Relaxed structures from a DFT study of an N vacancy near the interface of Si3N4 on Si(111)

They can include metastable forms and reference structures, such as a clean host or a free molecule. Learned potentials proposed many of the starting structures, and made any amorphous part.

A periodic cell (H25N82Si172, charge -1), relaxed in r2SCAN:
279
Lattice="11.5491 0 0 0 13.3358 0 -0.9832 0.6514 26.3475" pbc="T T T"
Si 1.611 3.371 0.496
Si 11.164 6.669 0.492
Si 7.479 6.451 0.63
Si 3.636 6.91 0.553
Si 5.708 10.136 0.61
Si 1.781 10.17 0.644
Si 11.224 0.287 0.725
Si 5.276 3.582 0.738
Si 3.495 0.161 0.76
Si 9.314 10.206 0.911
Si 9.354 3.358 1.008
Si 7.491 0.155 1.134
Si 1.667 5.671 1.185
Si 11.318 8.987 1.25
Si 7.48 8.826 1.408
Si 3.694 9.085 1.427
Si 5.476 12.346 1.472
Si 1.576 12.377 1.491
Si 3.485 2.355 1.579
Si 7.265 2.451 1.607
Si 5.437 5.742 1.577
Si 11.331 2.383 1.722
Si 9.389 5.622 1.681
Si 9.434 12.391 1.788
Si 1.691 5.676 3.674
Si 11.334 9.006 3.712
Si 3.648 9.043 3.794
Si 7.456 8.974 3.8
Si 5.496 12.379 3.833
Si 3.562 2.371 3.92
Si 7.398 2.406 3.942
Si 5.513 5.733 3.925
Si 1.64 12.383 3.862
Si 11.317 2.366 4.031
Si 9.395 5.692 3.993
Si 9.434 12.376 4.071
Si 1.704 7.897 4.528
Si 9.411 7.944 4.631
Si 7.428 11.239 4.598
Si 3.586 11.26 4.596
Si 5.495 1.259 4.689
Si 9.339 1.29 4.749
Si 3.574 4.6 4.657
Si 7.433 4.612 4.726
Si 11.353 4.607 4.688
Si 5.529 7.949 4.684
Si 11.341 11.199 4.684
Si 1.678 1.241 4.755
Si 1.706 7.907 6.925
Si 3.606 11.274 6.943
Si 5.522 1.276 7.045
Si -0.232 4.598 7.045
Si 3.596 4.591 7.037
Si 9.39 7.943 6.991
Si 5.523 7.956 7.033
Si -0.224 11.268 7.022
Si 7.42 11.279 6.972
Si 1.688 1.265 7.099
Si 9.347 1.278 7.097
Si 7.452 4.609 7.066
Si 1.704 10.144 7.71
Si 9.36 10.178 7.715
Si -0.223 6.825 7.762
Si 3.612 6.806 7.805
Si 7.445 6.84 7.794
Si 5.507 10.187 7.8
Si -0.256 13.509 7.847
Si 3.622 13.465 7.802
Si 1.669 3.5 7.876
Si 5.541 3.5 7.866
Si 9.37 3.492 7.874
Si 7.413 13.487 7.871
Si 1.704 10.188 10.033
Si 9.36 10.189 10.035
Si -0.22 6.824 10.109
Si 7.426 6.834 10.141
Si 3.643 13.468 10.136
Si 1.659 3.519 10.246
Si 9.356 3.478 10.25
Si 3.636 6.789 10.172
Si 5.506 10.198 10.162
Si -0.249 13.556 10.216
Si 5.579 3.51 10.254
Si 7.407 13.492 10.267
Si -0.239 9.088 10.705
Si 3.623 2.361 10.85
Si 3.569 9.03 10.832
Si 7.454 9.073 10.836
Si 9.365 5.742 10.872
Si 1.7 12.403 10.877
Si 9.378 12.374 10.892
Si 1.693 5.761 11.017
Si -0.269 2.446 11.132
Si 5.559 5.728 11.11
Si 5.483 12.369 11.124
Si 7.455 2.355 11.183
Si -0.262 9.107 12.988
Si 3.616 2.366 13.145
Si 3.489 9.065 13.141
Si 9.363 5.819 13.189
Si 7.408 9.099 13.152
Si 9.384 12.368 13.215
Si 1.675 12.479 13.212
Si 1.784 5.824 13.404
Si -0.289 2.589 13.565
Si 5.602 5.753 13.557
Si 5.41 12.337 13.565
Si 7.475 2.327 13.666
Si 9.38 8.068 13.849
Si -0.196 11.279 13.887
Si 1.674 1.389 14.049
Si 5.444 8.11 13.998
Si 7.458 11.261 14.029
Si 3.651 4.5 14.097
Si 1.54 8.086 14.066
Si -0.246 5.053 14.205
Si 3.39 11.147 14.159
Si 9.541 1.091 14.308
Si 5.321 1.229 14.36
Si 7.641 4.685 14.356
H 7.648 11.05 15.496
N 9.704 8.251 15.556
N 5.391 8.722 15.615
N 0.151 11.254 15.624
N 3.541 3.907 15.703
N 1.958 1.486 15.759
H 7.077 2.231 15.818
N -0.536 5.887 15.813
N 1.048 8.457 15.781
N 2.997 10.486 15.79
H 9.367 9.126 15.947
N 9.861 13.623 15.866
N 4.775 1.254 16.085
N 8.088 4.861 16.05
H 6.125 8.367 16.226
Si 3.348 2.275 16.337
Si -0.412 7.642 16.298
Si 1.335 10.135 16.316
H 1.537 0.811 16.405
Si 9.726 5.03 16.643
Si 4.299 9.607 16.606
H -0.341 3.16 16.701
Si -0.574 12.429 16.666
N 7.119 2.334 16.831
N 10.236 3.397 16.86
N 7.051 13.067 17.242
Si 8.777 13.395 17.208
Si 7.081 4.021 17.292
Si 4.022 4.445 17.291
Si 5.947 1.196 17.394
H 8.211 7.834 17.443
N 5.618 4.726 17.528
H 3.198 7.667 17.452
N 5.21 10.625 17.633
H 3.506 12.498 17.573
H 1.964 5.405 17.713
N 3.626 8.54 17.749
N 9.686 11.954 17.675
N 0.657 13.09 17.737
N 3.28 2.916 17.913
N 2.91 5.556 18.048
N 10.845 8.187 18.007
N 0.998 10.431 18.01
Si 6.611 11.551 17.999
H 0.303 0.582 18.214
N 9.615 5.828 18.157
Si 9.59 2.766 18.316
Si 9.277 7.453 18.359
N 9.346 1.088 18.451
N 7.853 10.409 18.458
N 3.215 12.204 18.5
N 8.125 3.689 18.682
Si 1.558 11.959 18.714
H 10.119 5.407 18.929
N 5.138 1.471 19.035
Si 0.083 9.363 19.016
Si 4.454 11.192 19.148
Si 9.236 11.235 19.134
H 0.108 3.568 19.184
N 6.129 8.141 19.209
Si 4.439 8.396 19.241
N 5.883 12.11 19.444
Si 3.782 2.599 19.484
N -0.647 2.95 19.451
H 7.31 1.062 19.568
Si 7.319 9.305 19.606
Si 3.087 5.595 19.759
H 1.673 1.718 19.921
N 8.488 7.831 19.905
Si 8.675 0.671 19.969
N 10.352 10.174 19.983
N 3.709 7.157 20.131
Si 7.753 4.268 20.223
N 4.112 9.832 20.198
Si 5.587 13.607 20.182
N 4.082 4.205 20.309
N 1.173 9.005 20.326
N 8.592 12.33 20.323
N 6.601 5.538 20.44
N 1.512 11.96 20.447
N 2.453 2.008 20.507
N 1.522 6.101 20.539
Si 6.822 7.169 20.471
H 9.084 7.961 20.727
Si 2.178 7.69 20.805
Si 10.335 3.194 21.035
N 9.256 4.573 20.973
N 9.137 1.844 21.165
N 7.206 9.883 21.157
N 6.751 3.294 21.264
Si 5.5 4.494 21.322
N 4.374 12.944 21.257
Si 1.374 10.474 21.374
N 6.539 0.68 21.601
Si 2.78 12.497 21.617
Si 7.721 11.427 21.681
N 0.332 3.902 21.795
Si 10.218 10.075 21.765
Si 0.677 5.557 21.925
Si 7.575 1.991 21.979
Si 3.782 9.609 21.96
Si 2.061 1.959 22.216
N 2.683 8.262 22.344
N 2.779 10.913 22.324
Si 6.558 8.438 22.515
N 0.153 10.425 22.512
Si 9.364 5.091 22.565
N -0.817 6.164 22.584
N 9.105 11.103 22.594
Si 5.498 13.081 22.573
N 9.654 8.631 22.71
N 2.411 13.663 22.762
N 5.105 9.331 22.919
N 5.153 5.022 22.961
N 6.498 11.784 22.953
H 2.655 5.509 23.077
N 0.575 1.91 23.19
N 3.324 2.673 23.268
N 1.724 5.875 23.285
N 9.908 3.62 23.397
N 8.008 5.658 23.362
Si 0.064 3.518 23.49
Si 6.349 6.289 23.637
N 7.791 1.907 23.676
Si 10.511 7.453 23.675
Si 8.874 9.809 23.732
Si 1.992 7.542 23.764
Si 5.966 10.436 23.913
Si 3.3 1.048 24.022
Si 4.37 3.847 24.032
N 7.29 9.325 24.002
N 4.959 13.854 24.021
N 0.446 8.197 24.158
Si 0.173 9.929 24.17
Si 6.34 1.503 24.56
Si 9.111 2.652 24.587
Si 0.577 1.694 24.893
N 5.578 2.957 24.895
H 3.947 7.932 24.945
N 10.135 10.099 24.877
H 1.976 11.235 24.937
Si 8.373 5.691 25.051
H 4.961 12.059 25.064
N 0.613 3.476 25.164
H 6.269 3.634 25.219
N 9.707 6.864 25.167
N 2.994 7.65 25.159
H 10.061 11.039 25.248
N 10.345 1.443 25.348
N 1.096 10.846 25.255
N 5.08 11.06 25.251
N 2.152 0.974 25.377
N 3.842 4.66 25.438
H 3.321 5.526 25.359
N 6.776 6.314 25.417
N 8.571 4.011 25.608
H 7.658 13.294 25.583
H 8.105 11.219 25.82
N 7.082 0.746 25.854

A periodic cell (H25N82Si172, charge +1), relaxed in r2SCAN:
279
Lattice="11.5491 0 0 0 13.3358 0 -0.9832 0.6514 26.3475" pbc="T T T"
Si 1.616 3.344 0.524
Si 7.464 6.48 0.529
Si 11.175 6.657 0.553
Si 3.646 6.948 0.594
Si 1.74 10.188 0.631
Si 5.686 10.158 0.637
Si 3.481 0.147 0.716
Si 11.173 0.273 0.736
Si 5.295 3.603 0.74
Si 9.384 3.334 0.913
Si 9.309 10.212 0.918
Si 7.457 0.148 1.133
Si 1.688 5.663 1.197
Si 11.31 8.988 1.298
Si 7.469 8.835 1.388
Si 3.663 9.123 1.441
Si 1.556 12.391 1.483
Si 5.447 12.358 1.496
Si 3.509 2.343 1.553
Si 7.29 2.46 1.571
Si 9.354 5.606 1.616
Si 5.458 5.762 1.568
Si 11.332 2.377 1.717
Si 9.401 12.396 1.802
Si 1.707 5.694 3.68
Si 11.343 9.026 3.734
Si 7.461 8.988 3.789
Si 3.644 9.082 3.805
Si 5.493 12.402 3.847
Si 3.577 2.384 3.9
Si 7.415 2.427 3.918
Si 9.383 5.692 3.948
Si 5.532 5.758 3.918
Si 1.639 12.408 3.856
Si 11.314 2.383 4.024
Si 9.43 12.395 4.08
Si 1.717 7.917 4.537
Si 3.592 4.614 4.643
Si 9.415 7.947 4.604
Si 3.583 11.294 4.605
Si 7.427 11.256 4.591
Si 1.686 1.267 4.738
Si 5.51 1.286 4.679
Si 9.343 1.311 4.748
Si 7.439 4.625 4.722
Si 11.352 4.628 4.663
Si 5.532 7.974 4.671
Si 11.343 11.227 4.685
Si 1.728 7.941 6.935
Si 3.62 11.319 6.944
Si 5.541 1.312 7.039
Si -0.221 4.626 7.026
Si 3.617 4.616 7.03
Si 5.541 7.986 7.02
Si 9.415 7.964 6.97
Si -0.209 11.299 7.023
Si 7.433 11.306 6.964
Si 1.702 1.298 7.085
Si 9.36 1.306 7.095
Si 7.472 4.635 7.063
Si 1.726 10.188 7.707
Si 9.372 10.202 7.696
Si -0.238 0.206 7.839
Si -0.199 6.848 7.754
Si 3.638 6.832 7.798
Si 7.471 6.873 7.768
Si 5.52 10.218 7.781
Si 3.637 13.511 7.802
Si 1.683 3.531 7.862
Si 5.562 3.532 7.867
Si 9.389 3.519 7.871
Si 7.427 13.517 7.862
Si 9.383 10.221 10.02
Si 1.742 10.253 10.027
Si -0.177 6.853 10.103
Si 7.477 6.884 10.111
Si 5.527 10.235 10.137
Si 3.663 13.525 10.143
Si -0.226 0.261 10.211
Si 1.677 3.556 10.24
Si 3.678 6.824 10.168
Si 9.378 3.513 10.251
Si 5.612 3.553 10.26
Si 7.427 13.53 10.258
Si -0.195 9.131 10.645
Si 3.598 9.07 10.81
Si 7.47 9.117 10.821
Si 3.647 2.422 10.858
Si 9.401 5.778 10.859
Si 9.4 12.412 10.868
Si 1.724 12.471 10.903
Si 1.742 5.79 11.017
Si -0.251 2.479 11.137
Si 5.63 5.783 11.086
Si 5.503 12.402 11.099
Si 7.48 2.388 11.191
Si -0.2 9.162 12.914
Si 3.516 9.109 13.116
Si 7.423 9.152 13.14
Si 3.666 2.46 13.161
Si 9.433 5.877 13.175
Si 9.402 12.397 13.188
Si 1.696 12.59 13.255
Si 1.862 5.84 13.411
Si 5.755 5.84 13.529
Si 5.424 12.346 13.53
Si -0.289 2.614 13.584
Si 7.507 2.34 13.691
Si 9.43 8.153 13.756
Si -0.172 11.326 13.854
Si 1.577 8.111 14.02
Si 5.465 8.177 14.015
Si 7.48 11.304 14.013
Si 1.724 1.536 14.112
Si 3.833 4.621 14.083
Si 3.381 11.195 14.134
Si -0.19 5.071 14.177
Si 9.537 1.089 14.328
Si 5.332 1.223 14.323
Si 7.789 4.684 14.395
N 9.845 8.397 15.411
H 7.652 11.09 15.484
N 0.111 11.252 15.599
N 3.979 4.102 15.735
N 1.095 8.46 15.736
N 5.318 8.744 15.652
N 2.017 1.842 15.823
N -0.461 5.858 15.809
N 2.95 10.549 15.758
H 6.729 2.489 15.858
H 9.373 9.13 15.923
N 9.797 13.594 15.895
N 4.751 1.214 16.039
N 8.315 4.731 16.11
Si -0.38 7.651 16.213
Si 3.541 2.471 16.308
H 6.088 8.484 16.265
Si 1.302 10.146 16.274
H 1.612 1.173 16.485
Si 4.193 9.644 16.601
H -0.298 2.777 16.693
Si 9.993 4.871 16.746
Si 10.912 12.381 16.658
N 6.832 2.496 16.873
H 8.793 7.117 16.892
N 10.429 3.226 17.076
Si 8.712 13.304 17.213
N 6.979 13.031 17.274
Si 5.864 1.166 17.397
Si 7.295 4.052 17.361
Si 4.288 4.663 17.354
H 2.895 7.833 17.402
H 2.179 5.478 17.582
N 9.59 11.837 17.64
H 3.416 12.457 17.58
N 3.377 8.657 17.738
N 5.089 10.639 17.658
N 0.568 13.081 17.73
N 5.978 5.202 17.769
N 3.648 3.119 17.883
N 10.869 8.121 17.925
N 0.918 10.425 17.978
Si 6.534 11.462 18.024
N 3.057 5.672 18.058
H 0.2 0.543 18.243
Si 9.43 7.149 18.212
N 10.033 5.589 18.289
N 9.236 0.981 18.502
Si 9.692 2.621 18.495
N 7.703 10.21 18.475
N 3.131 12.216 18.526
Si 1.466 11.942 18.696
N 8.213 3.629 18.764
N 5.825 7.993 18.92
Si 0.046 9.296 18.947
N 5.054 1.391 19.022
Si 6.568 6.464 18.976
Si 9.107 11.044 19.05
H 10.268 5.126 19.15
Si 4.214 8.419 19.203
Si 4.367 11.201 19.195
N 8.142 7.409 19.267
H 7.152 0.874 19.539
Si 3.817 2.645 19.486
Si 7.209 8.865 19.453
N 5.864 12.01 19.512
H 0.134 3.233 19.658
N -0.671 2.638 19.807
Si 3.04 5.627 19.791
N 10.248 10.019 19.91
H 2.04 1.272 20.009
Si 8.494 13.813 19.965
N 3.599 7.198 20.177
N 4.048 9.828 20.227
Si 5.469 13.533 20.162
Si 7.757 4.238 20.29
N 4.067 4.258 20.32
N 1.103 8.989 20.3
N 8.44 12.12 20.264
N 2.473 2.094 20.426
N 6.611 5.551 20.417
N 1.381 11.939 20.431
N 1.488 6.062 20.607
Si 2.078 7.689 20.847
N 9.282 4.435 21.006
N 7.088 9.415 21.106
N 8.886 1.608 21.204
N 4.248 12.784 21.175
Si 10.043 2.865 21.285
N 6.7 3.298 21.298
Si 5.488 4.536 21.291
Si 1.287 10.452 21.351
Si 7.524 11.159 21.528
N 6.32 0.667 21.593
Si 10.156 9.993 21.647
Si 2.634 12.52 21.597
Si 7.377 1.905 21.994
Si 3.681 9.65 21.974
N 0.879 3.803 22.069
Si 0.912 5.472 22.096
Si 1.942 2.217 22.17
H 8.976 7.861 22.154
N 2.649 10.944 22.342
N 2.58 8.339 22.353
N 8.93 10.862 22.442
Si 9.448 5.02 22.544
Si 6.436 8.511 22.546
N 0.03 10.348 22.469
Si 5.344 12.989 22.518
N 2.366 13.808 22.607
N -0.672 5.973 22.72
N 9.622 8.419 22.714
N 6.368 11.657 22.797
N 5.195 5.07 22.944
N 4.972 9.309 22.993
N 0.469 1.775 23.229
N 9.941 3.395 23.172
H 2.843 5.657 23.249
N 3.286 2.734 23.292
N 8.117 5.668 23.308
N 1.891 5.977 23.418
Si 6.454 6.227 23.478
Si 0.123 3.409 23.554
N 7.702 1.83 23.667
Si 8.786 9.711 23.703
Si 10.608 7.295 23.789
Si 2.039 7.636 23.828
Si 3.214 1.079 23.932
Si 5.872 10.442 23.937
Si 4.365 3.867 24.044
N 7.194 9.308 24.001
N 4.861 13.787 23.97
Si 0.109 9.92 24.149
N 0.441 8.202 24.18
Si 6.243 1.421 24.549
Si 9.075 2.529 24.518
N 10.049 9.997 24.787
Si 0.497 1.576 24.907
N 5.535 2.908 24.867
H 1.79 11.391 24.876
Si 8.385 5.679 25.034
H 3.916 8.264 25.036
H 4.892 12.09 25.065
N 0.543 3.393 25.216
H 6.253 3.538 25.223
N 9.737 6.808 25.217
N 3.027 7.806 25.209
N 0.981 10.888 25.22
H 9.929 10.892 25.244
N 2.11 0.904 25.33
N 10.25 1.365 25.335
N 6.781 6.394 25.25
N 5.05 11.098 25.267
N 3.911 4.729 25.439
H 3.461 5.632 25.365
N 8.614 3.975 25.482
H 7.611 13.245 25.586
N 6.98 0.66 25.836
H 8.133 11.226 25.818

A periodic cell (H25N82Si172, charge +1), relaxed in r2SCAN:
279
Lattice="11.5491 0 0 0 13.3358 0 -0.9832 0.6514 26.3475" pbc="T T T"
Si 1.621 3.379 0.477
Si 7.466 6.497 0.519
Si 11.172 6.671 0.483
Si 3.646 6.915 0.551
Si 1.78 10.174 0.631
Si 5.696 10.169 0.65
Si 11.232 0.296 0.717
Si 5.287 3.584 0.73
Si 3.502 0.172 0.761
Si 9.325 10.22 0.907
Si 9.363 3.371 0.962
Si 7.499 0.161 1.142
Si 1.674 5.676 1.175
Si 11.323 8.989 1.265
Si 7.483 8.846 1.39
Si 3.689 9.093 1.424
Si 5.461 5.751 1.54
Si 1.582 12.383 1.479
Si 5.477 12.372 1.5
Si 3.489 2.367 1.57
Si 7.28 2.46 1.589
Si 9.362 5.64 1.613
Si 11.336 2.398 1.698
Si 9.446 12.402 1.791
Si 1.695 5.684 3.666
Si 11.34 9.011 3.714
Si 3.649 9.05 3.792
Si 7.462 8.979 3.789
Si 3.565 2.38 3.912
Si 7.403 2.415 3.929
Si 5.525 5.741 3.897
Si 9.381 5.699 3.944
Si 1.644 12.389 3.852
Si 5.5 12.393 3.85
Si 11.319 2.376 4.011
Si 9.442 12.384 4.07
Si 1.709 7.901 4.526
Si 3.583 4.609 4.638
Si 9.414 7.943 4.612
Si 7.435 11.246 4.589
Si 3.587 11.267 4.593
Si 1.679 1.249 4.738
Si 5.499 1.274 4.685
Si 9.344 1.299 4.736
Si 7.435 4.618 4.71
Si 11.344 4.618 4.657
Si 5.534 7.953 4.665
Si 11.347 11.206 4.679
Si 1.71 7.91 6.925
Si 3.61 11.278 6.938
Si 5.527 1.283 7.04
Si -0.235 4.601 7.023
Si 3.604 4.594 7.024
Si 9.4 7.94 6.976
Si 5.53 7.954 7.016
Si -0.218 11.268 7.017
Si 7.428 11.281 6.962
Si 1.69 1.268 7.083
Si 9.352 1.282 7.085
Si 7.458 4.612 7.053
Si 1.71 10.15 7.706
Si 9.364 10.175 7.7
Si -0.216 6.821 7.757
Si 3.619 6.806 7.791
Si 7.455 6.842 7.774
Si 5.515 10.185 7.778
Si -0.251 13.51 7.834
Si 3.624 13.472 7.791
Si 1.671 3.503 7.853
Si 5.548 3.504 7.858
Si 9.372 3.493 7.864
Si 7.42 13.492 7.859
Si 1.712 10.194 10.029
Si 9.365 10.182 10.022
Si -0.209 6.813 10.109
Si 7.444 6.838 10.12
Si 5.517 10.188 10.137
Si 3.646 13.47 10.129
Si 1.659 3.514 10.23
Si 9.354 3.472 10.244
Si 3.643 6.786 10.159
Si -0.244 13.551 10.204
Si 5.589 3.506 10.251
Si 7.415 13.494 10.257
Si -0.229 9.084 10.679
Si 3.626 2.365 10.842
Si 3.58 9.029 10.809
Si 7.46 9.069 10.829
Si 9.369 5.733 10.864
Si 1.705 12.411 10.882
Si 9.383 12.369 10.874
Si 1.71 5.746 11.014
Si -0.271 2.437 11.116
Si 5.578 5.733 11.075
Si 5.491 12.357 11.087
Si 7.458 2.35 11.198
Si -0.245 9.096 12.958
Si 3.633 2.364 13.144
Si 3.503 9.058 13.115
Si 9.376 5.805 13.184
Si 7.424 9.085 13.151
Si 9.388 12.351 13.196
Si 1.682 12.498 13.226
Si 1.808 5.791 13.41
Si 5.643 5.776 13.513
Si 5.421 12.287 13.516
Si -0.305 2.564 13.553
Si 7.475 2.3 13.71
Si 9.402 8.057 13.831
Si -0.189 11.269 13.867
Si 1.564 8.067 14.023
Si 5.453 8.12 14
Si 7.471 11.244 14.019
Si 1.679 1.426 14.06
Si 3.733 4.512 14.08
Si 3.39 11.14 14.132
Si -0.237 5.016 14.185
Si 5.312 1.15 14.33
Si 9.527 1.056 14.318
Si 7.649 4.681 14.371
N 9.753 8.232 15.529
H 7.637 11.051 15.495
N 5.363 8.708 15.632
N 0.132 11.219 15.614
N 3.809 3.934 15.723
N 1.09 8.436 15.742
N 1.954 1.646 15.777
H 6.585 2.542 15.839
N -0.528 5.837 15.802
N 2.992 10.5 15.776
H 9.415 9.096 15.941
N 9.823 13.565 15.88
N 4.726 1.104 16.057
N 8.054 4.897 16.107
H 6.143 8.439 16.23
Si 3.443 2.285 16.304
Si -0.363 7.608 16.252
Si 1.334 10.119 16.281
H 1.529 0.978 16.426
H -0.464 2.99 16.586
Si 4.256 9.599 16.595
Si 9.756 4.984 16.661
Si -0.606 12.374 16.661
N 6.718 2.543 16.85
N 10.157 3.311 16.839
Si 8.739 13.29 17.208
Si 4.021 4.491 17.33
N 7.007 13.018 17.294
Si 5.866 1.139 17.398
Si 7.089 4.124 17.367
H 3.007 7.73 17.43
H 8.373 7.726 17.43
H 3.513 12.394 17.57
H 1.88 5.177 17.721
N 3.504 8.557 17.744
N 5.178 10.565 17.672
N 9.639 11.857 17.665
N 0.616 13.069 17.733
N 5.621 5.102 17.818
N 3.451 2.929 17.895
N -0.595 8.124 17.956
N 1.003 10.424 17.989
N 2.79 5.485 18.054
Si 6.613 11.433 18.07
H 0.251 0.555 18.213
N 9.766 5.734 18.187
Si 9.56 2.697 18.32
N 9.241 1.033 18.438
Si 9.423 7.365 18.385
N 3.213 12.164 18.514
N 7.797 10.232 18.569
N 8.099 3.674 18.702
Si 1.542 11.953 18.696
N 6.108 7.967 18.893
N 5.097 1.367 19.045
H 9.978 5.229 19.036
Si 0.069 9.354 18.95
Si 5.754 6.299 19.147
Si 9.186 11.11 19.116
H 0.084 3.463 19.166
Si 4.44 8.379 19.151
Si 4.437 11.135 19.173
N -0.671 2.852 19.449
Si 3.788 2.515 19.496
N 5.891 11.993 19.533
H 7.244 0.962 19.571
Si 7.38 8.882 19.603
Si 3.068 5.494 19.756
N 8.693 7.796 19.833
N 4.16 6.806 19.867
Si 8.612 0.572 19.973
H 1.744 1.44 19.951
N 10.381 10.151 19.96
N 4.142 9.717 20.217
Si 5.601 13.54 20.193
N 4.066 4.11 20.33
Si 7.762 4.271 20.257
N 1.156 9.032 20.304
N 8.501 12.214 20.281
N 6.575 5.526 20.396
N 1.499 11.989 20.437
N 2.44 1.958 20.481
N 1.601 6.123 20.538
H 9.076 7.716 20.766
N 9.294 4.534 20.938
Si 2.002 7.732 20.868
Si 10.329 3.116 21.042
N 9.109 1.772 21.139
N 7.084 9.527 21.182
N 6.786 3.301 21.322
Si 5.508 4.457 21.318
N 4.362 12.912 21.256
Si 1.323 10.528 21.352
N 6.513 0.674 21.612
Si 7.597 11.238 21.592
Si 2.781 12.483 21.622
Si 10.184 10 21.727
N 0.376 3.884 21.756
Si 0.71 5.525 21.931
Si 7.582 1.95 21.993
Si 3.789 9.573 21.974
Si 2.078 1.941 22.207
N 2.771 8.158 22.285
N 2.751 10.864 22.285
Si 9.421 5.071 22.516
N -0.774 6.157 22.549
N 0.108 10.411 22.479
N 9.005 10.993 22.49
Si 6.558 8.568 22.618
Si 5.481 13.066 22.571
N 9.639 8.592 22.735
N 2.426 13.648 22.768
N 5.173 5.072 22.925
N 6.422 11.7 22.86
H 2.69 5.481 23.076
N 5.039 9.311 23.051
N 0.594 1.894 23.172
N 3.353 2.674 23.237
N 9.935 3.578 23.325
N 8.065 5.64 23.294
N 1.759 5.848 23.274
Si 0.096 3.5 23.467
Si 6.449 6.256 23.462
N 7.822 1.866 23.677
Si 10.532 7.436 23.665
Si 8.868 9.797 23.737
Si 2.022 7.504 23.77
Si 3.315 1.048 24.025
Si 4.394 3.856 24.02
Si 5.915 10.479 23.982
N 4.974 13.844 24.019
N 0.482 8.195 24.09
N 7.265 9.386 24.067
Si 0.176 9.931 24.147
Si 6.36 1.495 24.557
Si 9.133 2.644 24.562
N 5.617 2.968 24.837
N 10.14 10.112 24.837
Si 0.589 1.692 24.886
H 3.959 7.975 24.94
H 2 11.199 24.937
Si 8.38 5.712 25.005
N 0.622 3.481 25.135
N 9.732 6.855 25.141
N 3.017 7.653 25.144
H 4.967 12.143 25.117
H 6.307 3.635 25.184
N 6.768 6.42 25.241
N 1.101 10.84 25.232
N 10.358 1.451 25.33
H 3.35 5.529 25.348
H 10.071 11.017 25.285
N 5.053 11.138 25.288
N 2.169 0.987 25.369
N 3.861 4.659 25.418
N 8.573 4.031 25.55
H 7.698 13.317 25.598
H 8.14 11.243 25.813
N 7.077 0.738 25.857
